Relaxed structures from a DFT study of the fcc Rh(111) / 3.6 B atoms per nm² / fcc Rh(111) junction

They can include metastable forms and reference structures, such as a clean host or a free molecule. Learned potentials proposed many of the starting structures, and made any amorphous part.

The stack (2 B and 90 Rh atoms), relaxed in r2SCAN under constraints:
92
Lattice="8.0623 0 0 -4.0312 6.9822 0 0 0 33" pbc="T T F"
Rh 0 1.552 6.5
Rh 2.687 1.552 6.5
Rh 5.375 1.552 6.5
Rh -1.344 3.879 6.5
Rh 1.344 3.879 6.5
Rh 4.031 3.879 6.5
Rh -2.687 6.206 6.5
Rh 0 6.206 6.5
Rh 2.687 6.206 6.5
Rh 1.344 0.776 8.694
Rh 4.031 0.776 8.694
Rh 6.719 0.776 8.694
Rh 0 3.103 8.694
Rh 2.687 3.103 8.694
Rh 5.375 3.103 8.694
Rh -1.344 5.431 8.694
Rh 1.344 5.431 8.694
Rh 4.031 5.431 8.694
Rh 4.028 2.329 10.843
Rh 1.344 6.979 10.842
Rh 0.003 0.003 10.873
Rh 2.686 0 10.872
Rh -1.338 2.331 10.869
Rh 1.342 2.33 10.876
Rh -2.685 4.656 10.872
Rh 0.001 4.653 10.876
Rh 2.684 4.653 10.872
Rh 5.36 1.543 13.006
Rh 4.03 3.862 13.037
Rh 2.671 6.214 13.037
Rh 0 1.559 13.081
Rh 2.707 1.559 13.059
Rh -1.338 3.876 13.08
Rh 1.347 3.883 13.101
Rh -2.682 6.21 13.062
Rh 0.015 6.221 13.059
Rh 6.65 0.799 15.247
Rh 5.362 3.033 15.246
Rh 3.962 5.391 15.234
Rh 1.403 0.818 15.275
Rh 4.03 0.775 15.34
Rh 0.011 3.109 15.341
Rh 2.663 3.092 15.337
Rh 1.322 5.415 15.336
Rh -1.276 5.458 15.275
B 8.04 0.031 16.514
B 5.388 4.621 16.513
Rh 2.73 1.559 17.612
Rh 5.376 1.554 17.622
Rh 1.36 3.891 17.588
Rh 0.026 6.243 17.612
Rh 0.02 1.648 17.711
Rh 3.961 3.832 17.709
Rh -1.252 3.852 17.71
Rh 2.61 6.172 17.708
Rh -2.613 6.251 17.755
Rh 0.017 0.012 19.901
Rh 2.727 0.024 19.884
Rh 5.394 0.024 19.869
Rh -1.336 2.334 19.872
Rh 1.38 2.342 19.857
Rh 4.06 2.334 19.87
Rh -2.67 4.666 19.901
Rh 0.029 4.682 19.858
Rh 2.709 4.669 19.883
Rh 1.367 0.793 22.079
Rh 4.053 0.789 22.08
Rh 6.74 0.792 22.08
Rh 0.025 3.118 22.072
Rh 2.707 3.115 22.074
Rh 5.399 3.114 22.08
Rh -1.318 5.444 22.079
Rh 1.363 5.442 22.074
Rh 4.051 5.443 22.085
Rh 0.022 1.566 24.248
Rh 2.709 1.566 24.248
Rh 5.397 1.566 24.248
Rh -1.322 3.893 24.248
Rh 1.365 3.893 24.248
Rh 4.053 3.893 24.248
Rh -2.666 6.22 24.248
Rh 0.022 6.22 24.248
Rh 2.709 6.22 24.248
Rh 0.022 0.014 26.443
Rh 2.709 0.014 26.443
Rh 5.397 0.014 26.443
Rh -1.322 2.341 26.443
Rh 1.365 2.341 26.443
Rh 4.053 2.341 26.443
Rh -2.666 4.669 26.443
Rh 0.022 4.669 26.443
Rh 2.709 4.669 26.443

The stack (2 B and 89 Rh atoms), relaxed in r2SCAN under constraints:
91
Lattice="8.0623 0 0 -4.0312 6.9822 0 0 0 33" pbc="T T F"
Rh 0 1.552 6.5
Rh 2.687 1.552 6.5
Rh 5.375 1.552 6.5
Rh -1.344 3.879 6.5
Rh 1.344 3.879 6.5
Rh 4.031 3.879 6.5
Rh -2.687 6.206 6.5
Rh 0 6.206 6.5
Rh 2.687 6.206 6.5
Rh 1.344 0.776 8.694
Rh 4.031 0.776 8.694
Rh 6.719 0.776 8.694
Rh 0 3.103 8.694
Rh 2.687 3.103 8.694
Rh 5.375 3.103 8.694
Rh -1.344 5.431 8.694
Rh 1.344 5.431 8.694
Rh 4.031 5.431 8.694
Rh 8.059 0.002 10.869
Rh -1.34 2.329 10.863
Rh 1.341 2.329 10.863
Rh 4.039 2.322 10.87
Rh -2.686 4.658 10.861
Rh 0 4.655 10.867
Rh 2.685 4.656 10.863
Rh -1.346 6.98 10.861
Rh 1.344 6.979 10.863
Rh 2.701 1.558 13.046
Rh 4.033 3.866 13.047
Rh 0.004 1.552 13.075
Rh 5.38 1.55 13.075
Rh -1.349 3.88 13.076
Rh 1.345 3.88 13.075
Rh -2.689 6.208 13.063
Rh -0.003 6.212 13.076
Rh 2.69 6.204 13.074
Rh 1.331 0.784 15.264
Rh 4.025 0.791 15.273
Rh 6.718 0.777 15.277
Rh -0.012 3.107 15.277
Rh 2.681 3.108 15.263
Rh 5.361 3.102 15.273
Rh -1.347 5.435 15.265
Rh 1.335 5.442 15.276
Rh 4.019 5.439 15.262
B -3.444 6.643 16.979
Rh 2.635 0.022 17.463
Rh 5.37 0.019 17.466
Rh 1.315 2.343 17.463
Rh 6.705 2.325 17.465
Rh 3.999 2.351 17.457
Rh -0.023 4.673 17.474
Rh 2.664 4.685 17.462
Rh 5.335 4.695 17.461
B 7.419 0.374 17.955
Rh -2.744 6.245 19.648
Rh -0.045 1.582 19.665
Rh 2.639 1.58 19.651
Rh 5.321 1.588 19.662
Rh -1.386 3.919 19.654
Rh 1.293 3.914 19.663
Rh 3.987 3.914 19.651
Rh -0.052 6.23 19.655
Rh 2.642 6.238 19.666
Rh 1.284 0.817 21.863
Rh 3.976 0.811 21.863
Rh 6.662 0.814 21.874
Rh 2.631 3.142 21.863
Rh 5.322 3.142 21.863
Rh -0.058 3.156 21.889
Rh -1.406 5.471 21.863
Rh 1.273 5.463 21.889
Rh 3.97 5.47 21.863
Rh 2.63 0.038 24.038
Rh 5.318 0.038 24.038
Rh 8.005 0.038 24.038
Rh 1.286 2.366 24.038
Rh 3.974 2.366 24.038
Rh 6.661 2.366 24.038
Rh -0.057 4.693 24.038
Rh 2.63 4.693 24.038
Rh 5.318 4.693 24.038
Rh -0.057 1.59 26.232
Rh 2.63 1.59 26.232
Rh 5.318 1.59 26.232
Rh -1.401 3.917 26.232
Rh 1.286 3.917 26.232
Rh 3.974 3.917 26.232
Rh -2.745 6.245 26.232
Rh -0.057 6.245 26.232
Rh 2.63 6.245 26.232

The stack (2 B and 89 Rh atoms), relaxed in r2SCAN under constraints:
91
Lattice="8.0623 0 0 -4.0312 6.9822 0 0 0 33" pbc="T T F"
Rh 0 1.552 6.5
Rh 2.687 1.552 6.5
Rh 5.375 1.552 6.5
Rh -1.344 3.879 6.5
Rh 1.344 3.879 6.5
Rh 4.031 3.879 6.5
Rh -2.687 6.206 6.5
Rh 0 6.206 6.5
Rh 2.687 6.206 6.5
Rh 1.344 0.776 8.694
Rh 4.031 0.776 8.694
Rh 6.719 0.776 8.694
Rh 0 3.103 8.694
Rh 2.687 3.103 8.694
Rh 5.375 3.103 8.694
Rh -1.344 5.431 8.694
Rh 1.344 5.431 8.694
Rh 4.031 5.431 8.694
Rh 5.374 0.001 10.866
Rh -1.342 2.327 10.866
Rh 1.347 2.326 10.859
Rh 4.034 2.332 10.873
Rh -2.687 4.655 10.868
Rh 0.002 4.653 10.866
Rh 2.688 4.657 10.868
Rh -1.346 6.978 10.873
Rh 4.03 6.981 10.867
Rh 0.013 1.549 13.055
Rh 2.688 1.552 13.07
Rh 5.371 1.553 13.058
Rh -1.339 3.877 13.06
Rh 1.353 3.871 13.055
Rh 4.03 3.884 13.075
Rh -2.692 6.206 13.074
Rh -0.002 6.211 13.057
Rh 2.689 6.207 13.071
Rh 1.343 0.771 15.277
Rh 4.028 0.778 15.265
Rh 6.714 0.796 15.261
Rh 0.004 3.101 15.261
Rh 2.691 3.108 15.277
Rh 5.378 3.115 15.271
Rh -1.351 5.423 15.27
Rh 1.325 5.426 15.264
Rh 4.011 5.443 15.296
B 2.105 6.546 16.953
Rh 0.017 1.526 17.47
Rh 2.705 1.54 17.479
Rh 5.41 1.513 17.47
Rh -1.316 3.862 17.461
Rh 1.37 3.872 17.471
Rh 4.041 3.884 17.474
Rh -2.685 6.193 17.475
Rh 0.051 6.193 17.471
B 3.325 5.839 17.943
Rh -1.307 2.299 19.652
Rh 1.386 2.3 19.664
Rh 4.065 2.295 19.656
Rh -2.64 4.625 19.665
Rh 0.042 4.634 19.652
Rh 2.725 4.634 19.665
Rh -3.996 6.957 19.665
Rh -1.3 6.965 19.656
Rh 1.387 6.955 19.658
Rh 4.083 0.743 21.868
Rh 6.771 0.744 21.866
Rh 1.405 0.751 21.891
Rh 0.047 3.072 21.866
Rh 2.736 3.059 21.891
Rh 5.419 3.072 21.866
Rh -1.298 5.403 21.866
Rh 1.395 5.397 21.866
Rh 4.078 5.4 21.876
Rh 0.048 1.521 24.041
Rh 2.736 1.521 24.041
Rh 5.423 1.521 24.041
Rh -1.295 3.849 24.041
Rh 1.392 3.849 24.041
Rh 4.08 3.849 24.041
Rh -2.639 6.176 24.041
Rh 0.048 6.176 24.041
Rh 2.736 6.176 24.041
Rh -1.295 2.297 26.236
Rh 1.392 2.297 26.236
Rh 4.08 2.297 26.236
Rh -2.639 4.625 26.236
Rh 0.048 4.625 26.236
Rh 2.736 4.625 26.236
Rh -3.983 6.952 26.236
Rh -1.295 6.952 26.236
Rh 1.392 6.952 26.236

The stack (2 B and 88 Rh atoms), relaxed in r2SCAN under constraints:
90
Lattice="8.0623 0 0 -4.0312 6.9822 0 0 0 33" pbc="T T F"
Rh 0 1.552 6.5
Rh 2.687 1.552 6.5
Rh 5.375 1.552 6.5
Rh -1.344 3.879 6.5
Rh 1.344 3.879 6.5
Rh 4.031 3.879 6.5
Rh -2.687 6.206 6.5
Rh 0 6.206 6.5
Rh 2.687 6.206 6.5
Rh 1.344 0.776 8.694
Rh 4.031 0.776 8.694
Rh 6.719 0.776 8.694
Rh 0 3.103 8.694
Rh 2.687 3.103 8.694
Rh 5.375 3.103 8.694
Rh -1.344 5.431 8.694
Rh 1.344 5.431 8.694
Rh 4.031 5.431 8.694
Rh 2.689 0.002 10.861
Rh 5.374 0.001 10.861
Rh -1.344 2.328 10.86
Rh 1.345 2.327 10.86
Rh 4.034 2.328 10.883
Rh -2.681 4.662 10.863
Rh 0.002 4.655 10.86
Rh 2.689 4.658 10.88
Rh -4.031 6.981 10.861
Rh 0 1.551 13.055
Rh 2.686 1.558 13.077
Rh 5.374 1.556 13.076
Rh -1.353 3.884 13.063
Rh 1.346 3.879 13.06
Rh 4.038 3.89 13.062
Rh -2.695 6.209 13.073
Rh -0.001 6.203 13.069
Rh 2.687 6.208 13.082
Rh -0.018 3.084 15.224
Rh 1.329 0.75 15.268
Rh 4.024 0.765 15.26
Rh 6.724 0.767 15.263
Rh 2.68 3.07 15.291
Rh 5.378 3.094 15.285
Rh -1.374 5.423 15.266
Rh 1.349 5.435 15.26
Rh 4.029 5.431 15.291
B 1.399 3.08 16.977
Rh 2.625 0.011 17.439
Rh 5.405 0.008 17.439
Rh 0.045 1.598 17.441
Rh 4.033 2.294 17.445
Rh -0.046 4.58 17.442
Rh -2.687 4.668 17.433
Rh 2.681 4.675 17.446
B 6.09 2.017 17.867
Rh 1.343 0.768 19.612
Rh 4.013 0.77 19.624
Rh 6.752 0.763 19.615
Rh 2.685 3.096 19.606
Rh 5.405 3.097 19.578
Rh -1.361 5.432 19.607
Rh 1.359 5.42 19.626
Rh 4.037 5.421 19.598
Rh 0.021 3.101 19.656
Rh -0.013 1.542 21.829
Rh 2.679 1.55 21.816
Rh 5.363 1.55 21.823
Rh -1.358 3.872 21.816
Rh 1.338 3.872 21.822
Rh 4.014 3.879 21.832
Rh -2.701 6.205 21.819
Rh -0.009 6.2 21.824
Rh 2.677 6.197 21.822
Rh 1.333 2.323 23.991
Rh 4.021 2.323 23.991
Rh 6.708 2.323 23.991
Rh -0.01 4.65 23.991
Rh 2.677 4.65 23.991
Rh 5.365 4.65 23.991
Rh -1.354 6.978 23.991
Rh 1.333 6.978 23.991
Rh 4.021 6.978 23.991
Rh 1.333 0.771 26.186
Rh 4.021 0.771 26.186
Rh 6.708 0.771 26.186
Rh -0.01 3.099 26.186
Rh 2.677 3.099 26.186
Rh 5.365 3.099 26.186
Rh -1.354 5.426 26.186
Rh 1.333 5.426 26.186
Rh 4.021 5.426 26.186

One of the parted halves (1 B and 45 Rh atoms), relaxed in r2SCAN with the first 18 atoms held:
46
Lattice="8.0623 0 0 -4.0312 6.9822 0 0 0 33" pbc="T T F"
Rh 0 1.552 6.5
Rh 2.687 1.552 6.5
Rh 5.375 1.552 6.5
Rh -1.344 3.879 6.5
Rh 1.344 3.879 6.5
Rh 4.031 3.879 6.5
Rh -2.687 6.206 6.5
Rh 0 6.206 6.5
Rh 2.687 6.206 6.5
Rh 1.344 0.776 8.694
Rh 4.031 0.776 8.694
Rh 6.719 0.776 8.694
Rh 0 3.103 8.694
Rh 2.687 3.103 8.694
Rh 5.375 3.103 8.694
Rh -1.344 5.431 8.694
Rh 1.344 5.431 8.694
Rh 4.031 5.431 8.694
Rh 0.002 0.002 10.878
Rh 2.687 0.004 10.866
Rh 5.372 0.002 10.878
Rh -1.344 2.329 10.88
Rh 1.346 2.326 10.867
Rh 4.029 2.326 10.867
Rh -2.686 4.654 10.88
Rh -0.002 4.654 10.88
Rh 2.687 4.652 10.879
Rh 0 1.546 13.065
Rh 5.375 1.546 13.065
Rh 2.687 1.553 13.076
Rh -1.344 3.88 13.072
Rh 1.35 3.885 13.066
Rh 4.025 3.885 13.066
Rh -2.693 6.212 13.065
Rh 0.005 6.212 13.065
Rh 2.687 6.209 13.068
Rh 1.364 0.791 15.217
Rh 4.011 0.791 15.217
Rh 0.008 3.102 15.235
Rh 2.687 3.085 15.216
Rh 5.367 3.102 15.235
Rh -1.344 5.443 15.234
Rh 6.719 0.869 15.274
Rh 1.266 5.39 15.273
Rh 4.109 5.39 15.273
B 2.688 6.21 16.347

One of the parted halves (2 B and 54 Rh atoms), relaxed in r2SCAN with the first 18 atoms held:
56
Lattice="8.0623 0 0 -4.0312 6.9822 0 0 0 33" pbc="T T F"
Rh 0 0.001 24.216
Rh 2.688 0.001 24.216
Rh 5.375 0.001 24.216
Rh -1.344 2.328 24.216
Rh 1.344 2.328 24.216
Rh 4.031 2.328 24.216
Rh -2.687 4.656 24.216
Rh 0 4.656 24.216
Rh 2.688 4.656 24.216
Rh 0 1.552 26.411
Rh 2.688 1.552 26.411
Rh 5.375 1.552 26.411
Rh -1.344 3.88 26.411
Rh 1.344 3.88 26.411
Rh 4.031 3.88 26.411
Rh -2.687 6.207 26.411
Rh 0 6.207 26.411
Rh 2.688 6.207 26.411
Rh 1.273 0.724 15.225
Rh 4.107 0.724 15.232
Rh 2.691 3.18 15.212
Rh 6.721 0.901 15.257
Rh 1.231 5.355 15.265
Rh 4.15 5.355 15.265
Rh 0.024 3.083 15.455
Rh 5.357 3.083 15.454
Rh -1.341 5.441 15.455
B 2.687 1.556 16.401
B 2.691 6.206 16.378
Rh 6.721 2.316 17.596
Rh 0.01 4.658 17.598
Rh 5.37 4.657 17.598
Rh 0.061 0.033 17.664
Rh 5.319 0.033 17.665
Rh 1.28 2.365 17.694
Rh 4.098 2.364 17.694
Rh 2.69 4.587 17.663
Rh -1.341 6.907 17.69
Rh -0.01 1.55 19.847
Rh 5.388 1.55 19.847
Rh -1.342 3.879 19.804
Rh 1.343 3.89 19.847
Rh 4.035 3.89 19.846
Rh -2.692 6.199 19.845
Rh 0.008 6.199 19.846
Rh 2.689 6.207 19.837
Rh 2.689 1.551 19.853
Rh 6.72 0.778 22.044
Rh 0 3.105 22.042
Rh 5.377 3.105 22.042
Rh -1.343 5.43 22.041
Rh 1.343 5.431 22.045
Rh 4.034 5.43 22.046
Rh 1.346 0.777 22.052
Rh 4.031 0.777 22.052
Rh 2.688 3.102 22.051

One of the parted halves (2 B and 54 Rh atoms), relaxed in r2SCAN with the first 18 atoms held:
56
Lattice="8.0623 0 0 -4.0312 6.9822 0 0 0 33" pbc="T T F"
Rh 0 1.552 6.5
Rh 2.687 1.552 6.5
Rh 5.375 1.552 6.5
Rh -1.344 3.879 6.5
Rh 1.344 3.879 6.5
Rh 4.031 3.879 6.5
Rh -2.687 6.206 6.5
Rh 0 6.206 6.5
Rh 2.687 6.206 6.5
Rh 1.344 0.776 8.694
Rh 4.031 0.776 8.694
Rh 6.719 0.776 8.694
Rh 0 3.103 8.694
Rh 2.687 3.103 8.694
Rh 5.375 3.103 8.694
Rh -1.344 5.431 8.694
Rh 1.344 5.431 8.694
Rh 4.031 5.431 8.694
Rh -1.343 2.329 10.869
Rh 1.343 2.328 10.866
Rh 4.033 2.328 10.866
Rh -2.686 4.654 10.869
Rh 0 4.653 10.869
Rh 2.688 4.656 10.86
Rh -1.343 6.98 10.866
Rh 1.346 6.981 10.859
Rh 4.03 6.981 10.859
Rh 0.008 1.559 13.065
Rh 2.689 1.551 13.073
Rh 5.369 1.559 13.065
Rh -1.342 3.879 13.107
Rh 1.342 3.868 13.064
Rh 4.035 3.868 13.064
Rh -2.675 6.208 13.064
Rh -0.01 6.208 13.064
Rh 2.689 6.207 13.058
Rh 1.287 0.743 15.248
Rh 4.092 0.742 15.246
Rh 6.72 0.851 15.221
Rh 2.689 3.171 15.248
Rh 1.28 5.394 15.217
Rh 4.098 5.394 15.217
Rh 0.009 3.101 15.313
Rh 5.369 3.101 15.313
Rh -1.342 5.441 15.315
B 2.692 1.552 16.532
B 2.689 6.203 16.51
Rh 6.72 2.316 17.456
Rh 0.023 4.674 17.458
Rh 5.355 4.674 17.457
Rh 1.231 2.402 17.644
Rh 4.148 2.402 17.647
Rh 0.074 0.051 17.684
Rh 5.303 0.051 17.684
Rh 2.689 4.578 17.698
Rh -1.343 6.857 17.653

One of the parted halves (36 Rh atoms), relaxed in r2SCAN with the first 18 atoms held:
36
Lattice="8.0623 0 0 -4.0312 6.9822 0 0 0 33" pbc="T T F"
Rh 0 0.001 24.216
Rh 2.688 0.001 24.216
Rh 5.375 0.001 24.216
Rh -1.344 2.328 24.216
Rh 1.344 2.328 24.216
Rh 4.031 2.328 24.216
Rh -2.687 4.656 24.216
Rh 0 4.656 24.216
Rh 2.688 4.656 24.216
Rh 0 1.552 26.411
Rh 2.688 1.552 26.411
Rh 5.375 1.552 26.411
Rh -1.344 3.88 26.411
Rh 1.344 3.88 26.411
Rh 4.031 3.88 26.411
Rh -2.687 6.207 26.411
Rh 0 6.207 26.411
Rh 2.688 6.207 26.411
Rh 0 1.551 19.905
Rh 2.687 1.551 19.905
Rh 5.375 1.551 19.905
Rh -1.344 3.878 19.905
Rh 1.343 3.878 19.905
Rh 4.031 3.878 19.905
Rh -2.688 6.206 19.905
Rh 0 6.206 19.905
Rh 2.687 6.206 19.905
Rh 1.343 0.776 22.067
Rh 4.031 0.777 22.067
Rh 6.718 0.777 22.067
Rh 0 3.104 22.067
Rh 2.687 3.104 22.067
Rh 5.375 3.104 22.067
Rh -1.344 5.431 22.067
Rh 1.344 5.431 22.067
Rh 4.031 5.431 22.067

One of the parted halves (1 B and 45 Rh atoms), relaxed in r2SCAN with the first 18 atoms held:
46
Lattice="8.0623 0 0 -4.0312 6.9822 0 0 0 33" pbc="T T F"
Rh 0 1.552 6.5
Rh 2.687 1.552 6.5
Rh 5.375 1.552 6.5
Rh -1.344 3.879 6.5
Rh 1.344 3.879 6.5
Rh 4.031 3.879 6.5
Rh -2.687 6.206 6.5
Rh 0 6.206 6.5
Rh 2.687 6.206 6.5
Rh 1.344 0.776 8.694
Rh 4.031 0.776 8.694
Rh 6.719 0.776 8.694
Rh 0 3.103 8.694
Rh 2.687 3.103 8.694
Rh 5.375 3.103 8.694
Rh -1.344 5.431 8.694
Rh 1.344 5.431 8.694
Rh 4.031 5.431 8.694
Rh 0 0.004 10.866
Rh 2.685 0.002 10.878
Rh 5.377 0.002 10.878
Rh -1.341 2.326 10.867
Rh 1.341 2.326 10.867
Rh 4.031 2.328 10.88
Rh 0 4.652 10.878
Rh 2.689 4.654 10.88
Rh 5.373 4.654 10.88
Rh 2.687 1.546 13.065
Rh 5.375 1.546 13.065
Rh 0 1.553 13.076
Rh -1.338 3.885 13.066
Rh 1.337 3.885 13.066
Rh 4.031 3.88 13.072
Rh -2.682 6.212 13.065
Rh 0 6.209 13.067
Rh 2.682 6.212 13.065
Rh 1.323 0.791 15.217
Rh 6.738 0.791 15.217
Rh -0.001 3.084 15.216
Rh 2.679 3.102 15.235
Rh 5.382 3.102 15.235
Rh 4.031 5.443 15.234
Rh 4.031 0.868 15.274
Rh -1.422 5.39 15.273
Rh 1.421 5.39 15.273
B -0.001 6.209 16.347

One of the parted halves (1 B and 45 Rh atoms), relaxed in r2SCAN with the first 18 atoms held:
46
Lattice="8.0623 0 0 -4.0312 6.9822 0 0 0 33" pbc="T T F"
Rh 0 0.001 24.216
Rh 2.688 0.001 24.216
Rh 5.375 0.001 24.216
Rh -1.344 2.328 24.216
Rh 1.344 2.328 24.216
Rh 4.031 2.328 24.216
Rh -2.687 4.656 24.216
Rh 0 4.656 24.216
Rh 2.688 4.656 24.216
Rh 0 1.552 26.411
Rh 2.688 1.552 26.411
Rh 5.375 1.552 26.411
Rh -1.344 3.88 26.411
Rh 1.344 3.88 26.411
Rh 4.031 3.88 26.411
Rh -2.687 6.207 26.411
Rh 0 6.207 26.411
Rh 2.688 6.207 26.411
B 2.69 1.552 16.563
Rh 1.268 2.371 17.637
Rh 4.111 2.37 17.636
Rh -1.342 6.892 17.636
Rh 6.72 2.318 17.677
Rh 0.011 4.659 17.675
Rh 2.688 4.676 17.694
Rh 5.367 4.66 17.675
Rh 1.366 6.971 17.694
Rh 4.014 6.97 17.694
Rh 0.005 1.549 19.846
Rh 5.371 1.549 19.845
Rh 2.688 1.552 19.844
Rh -1.343 3.88 19.839
Rh 1.351 3.876 19.844
Rh 4.026 3.875 19.844
Rh -2.687 6.216 19.844
Rh 0.001 6.215 19.845
Rh 2.688 6.207 19.834
Rh 1.342 0.776 22.032
Rh 4.034 0.776 22.032
Rh 6.719 0.773 22.045
Rh -0.001 3.106 22.031
Rh 2.688 3.108 22.031
Rh 5.377 3.106 22.03
Rh -1.343 5.432 22.031
Rh 1.347 5.434 22.044
Rh 4.029 5.434 22.044

One of the parted halves (1 B and 36 Rh atoms), relaxed in r2SCAN with the first 18 atoms held:
37
Lattice="8.0623 0 0 -4.0312 6.9822 0 0 0 33" pbc="T T F"
Rh 0 1.552 6.5
Rh 2.687 1.552 6.5
Rh 5.375 1.552 6.5
Rh -1.344 3.879 6.5
Rh 1.344 3.879 6.5
Rh 4.031 3.879 6.5
Rh -2.687 6.206 6.5
Rh 0 6.206 6.5
Rh 2.687 6.206 6.5
Rh 1.344 0.776 8.694
Rh 4.031 0.776 8.694
Rh 6.719 0.776 8.694
Rh 0 3.103 8.694
Rh 2.687 3.103 8.694
Rh 5.375 3.103 8.694
Rh -1.344 5.431 8.694
Rh 1.344 5.431 8.694
Rh 4.031 5.431 8.694
Rh 0.007 0.003 10.844
Rh 2.681 0.003 10.844
Rh 5.375 0 10.848
Rh -1.338 2.331 10.843
Rh 1.344 2.328 10.85
Rh 4.025 2.331 10.843
Rh 0 4.648 10.843
Rh 2.688 4.648 10.843
Rh -2.687 4.654 10.849
Rh 5.375 1.564 13.022
Rh -1.364 3.892 13.005
Rh 4.052 3.892 13.005
Rh -2.687 6.184 13.005
Rh -0.008 6.204 13.022
Rh 2.696 6.204 13.022
Rh -0.08 1.507 13.065
Rh 2.767 1.507 13.065
Rh 1.344 3.976 13.068
B 1.343 2.331 14.13

One of the parted halves (1 B and 54 Rh atoms), relaxed in r2SCAN with the first 18 atoms held:
55
Lattice="8.0623 0 0 -4.0312 6.9822 0 0 0 33" pbc="T T F"
Rh 0 0.001 24.216
Rh 2.688 0.001 24.216
Rh 5.375 0.001 24.216
Rh -1.344 2.328 24.216
Rh 1.344 2.328 24.216
Rh 4.031 2.328 24.216
Rh -2.687 4.656 24.216
Rh 0 4.656 24.216
Rh 2.688 4.656 24.216
Rh 0 1.552 26.411
Rh 2.688 1.552 26.411
Rh 5.375 1.552 26.411
Rh -1.344 3.88 26.411
Rh 1.344 3.88 26.411
Rh 4.031 3.88 26.411
Rh -2.687 6.207 26.411
Rh 0 6.207 26.411
Rh 2.688 6.207 26.411
B 0.002 4.647 14.376
Rh 0.002 3.007 15.447
Rh -1.419 5.472 15.447
Rh 1.422 5.471 15.447
Rh 1.352 0.775 15.49
Rh 4.032 0.794 15.506
Rh 6.713 0.775 15.489
Rh 2.709 3.087 15.506
Rh 5.357 3.087 15.506
Rh 4.032 5.418 15.491
Rh 4.032 2.328 17.647
Rh 0.001 0 17.654
Rh -1.342 2.335 17.659
Rh 1.344 2.335 17.659
Rh -2.68 4.652 17.658
Rh 0.001 4.654 17.652
Rh 2.683 4.652 17.658
Rh -1.337 6.979 17.657
Rh 1.339 6.979 17.657
Rh 0.001 1.55 19.83
Rh 2.69 1.553 19.842
Rh 5.374 1.553 19.843
Rh -1.344 3.879 19.831
Rh 1.346 3.879 19.831
Rh 4.032 3.877 19.843
Rh -2.687 6.208 19.829
Rh 0.001 6.209 19.829
Rh 2.689 6.208 19.829
Rh 1.341 0.776 22.049
Rh 4.032 0.776 22.04
Rh 6.722 0.776 22.05
Rh 0.001 3.105 22.046
Rh 2.686 3.105 22.04
Rh 5.377 3.105 22.04
Rh -1.343 5.431 22.046
Rh 1.344 5.431 22.046
Rh 4.032 5.435 22.049

One of the parted halves (2 B and 54 Rh atoms), relaxed in r2SCAN with the first 18 atoms held:
56
Lattice="8.0623 0 0 -4.0312 6.9822 0 0 0 33" pbc="T T F"
Rh 0 0.001 24.216
Rh 2.688 0.001 24.216
Rh 5.375 0.001 24.216
Rh -1.344 2.328 24.216
Rh 1.344 2.328 24.216
Rh 4.031 2.328 24.216
Rh -2.687 4.656 24.216
Rh 0 4.656 24.216
Rh 2.688 4.656 24.216
Rh 0 1.552 26.411
Rh 2.688 1.552 26.411
Rh 5.375 1.552 26.411
Rh -1.344 3.88 26.411
Rh 1.344 3.88 26.411
Rh 4.031 3.88 26.411
Rh -2.687 6.207 26.411
Rh 0 6.207 26.411
Rh 2.688 6.207 26.411
B 6.719 2.323 14.361
B -1.342 6.974 14.361
Rh 6.719 0.681 15.44
Rh 1.284 0.806 15.447
Rh 4.093 0.806 15.447
Rh 0.082 3.144 15.439
Rh 5.296 3.144 15.438
Rh -1.343 5.353 15.447
Rh 2.688 3.115 15.494
Rh 1.361 5.417 15.492
Rh 4.016 5.416 15.492
Rh 2.688 4.654 17.647
Rh -1.343 6.981 17.637
Rh 0.007 0.002 17.662
Rh 5.369 0.001 17.663
Rh -1.343 2.326 17.654
Rh 1.347 2.318 17.662
Rh 4.029 2.318 17.662
Rh -2.682 4.66 17.661
Rh -0.005 4.66 17.661
Rh 2.688 1.55 19.843
Rh 0.001 1.552 19.83
Rh 5.375 1.552 19.83
Rh -1.343 3.879 19.829
Rh 1.348 3.881 19.842
Rh 4.029 3.881 19.842
Rh -2.685 6.207 19.843
Rh -0.001 6.207 19.843
Rh 2.688 6.201 19.843
Rh 1.343 0.777 22.041
Rh 4.033 0.777 22.041
Rh -0.003 3.102 22.05
Rh 2.688 3.106 22.043
Rh 5.379 3.102 22.05
Rh -1.343 5.432 22.041
Rh 1.346 5.431 22.045
Rh 4.03 5.431 22.045
Rh 6.719 0.78 22.05

One of the parted halves (2 B and 36 Rh atoms), relaxed in r2SCAN with the first 18 atoms held:
38
Lattice="8.0623 0 0 -4.0312 6.9822 0 0 0 33" pbc="T T F"
Rh 0 1.552 6.5
Rh 2.687 1.552 6.5
Rh 5.375 1.552 6.5
Rh -1.344 3.879 6.5
Rh 1.344 3.879 6.5
Rh 4.031 3.879 6.5
Rh -2.687 6.206 6.5
Rh 0 6.206 6.5
Rh 2.687 6.206 6.5
Rh 1.344 0.776 8.694
Rh 4.031 0.776 8.694
Rh 6.719 0.776 8.694
Rh 0 3.103 8.694
Rh 2.687 3.103 8.694
Rh 5.375 3.103 8.694
Rh -1.344 5.431 8.694
Rh 1.344 5.431 8.694
Rh 4.031 5.431 8.694
Rh 1.346 2.336 10.845
Rh 4.029 2.336 10.845
Rh 0.007 4.652 10.844
Rh 5.368 4.652 10.844
Rh 1.35 6.976 10.845
Rh 4.025 6.976 10.845
Rh 2.687 0 10.852
Rh -1.344 2.328 10.85
Rh 2.687 4.656 10.858
Rh 2.687 1.537 13.023
Rh -2.671 6.217 13.023
Rh -0.017 6.217 13.024
Rh 0.085 1.506 13.082
Rh 5.289 1.506 13.082
Rh 1.28 3.846 13.068
Rh 4.094 3.846 13.068
Rh -1.344 3.976 13.083
Rh 2.688 6.284 13.072
B -1.344 2.328 14.149
B 2.687 4.658 14.147
